Relaxed surfaces of Nb5SiSb2 (Cmcm)

Miller indices refer to the conventional cell with roughly a = 13.8 Å, b = 8.0 Å, c = 5.4 Å. A slab's termination, or an adsorbate's site, needn't be the most stable one. Unless it was free, the lattice is the bulk crystal's, which may come from another functional.

A (100) slab (20 Nb, 8 Sb and 4 Si atoms), relaxed in r2SCAN+rVV10 with the first 12 atoms held:
32
Lattice="5.3149 0 0 0 7.9008 0 0 0 27.2309" pbc="T T F"
Nb 3.986 1.019 11.449
Nb 1.329 6.882 11.449
Nb 0 3.95 12.301
Nb 2.657 3.95 12.301
Sb 1.329 1.461 12.819
Sb 3.986 6.439 12.819
Sb 3.986 2.489 14.412
Sb 1.329 5.412 14.412
Nb 0 0 14.93
Nb 2.657 0 14.93
Nb 1.329 2.932 15.782
Nb 3.986 4.969 15.782
Sb 1.329 1.526 7.227
Sb 3.986 6.375 7.227
Nb 0 3.95 8.023
Nb 2.657 3.95 8.023
Nb 3.986 0.951 8.758
Nb 1.329 6.95 8.758
Nb 1.329 2.078 10.063
Si 3.986 3.174 10.12
Si 1.329 4.727 10.12
Nb 3.986 5.823 10.063
Si 1.329 0.777 17.111
Si 3.986 7.124 17.111
Nb 3.986 1.873 17.168
Nb 1.329 6.028 17.168
Nb 1.329 2.999 18.473
Nb 3.986 4.901 18.473
Nb 0 0 19.208
Nb 2.657 0 19.208
Sb 3.986 2.424 20.004
Sb 1.329 5.476 20.004
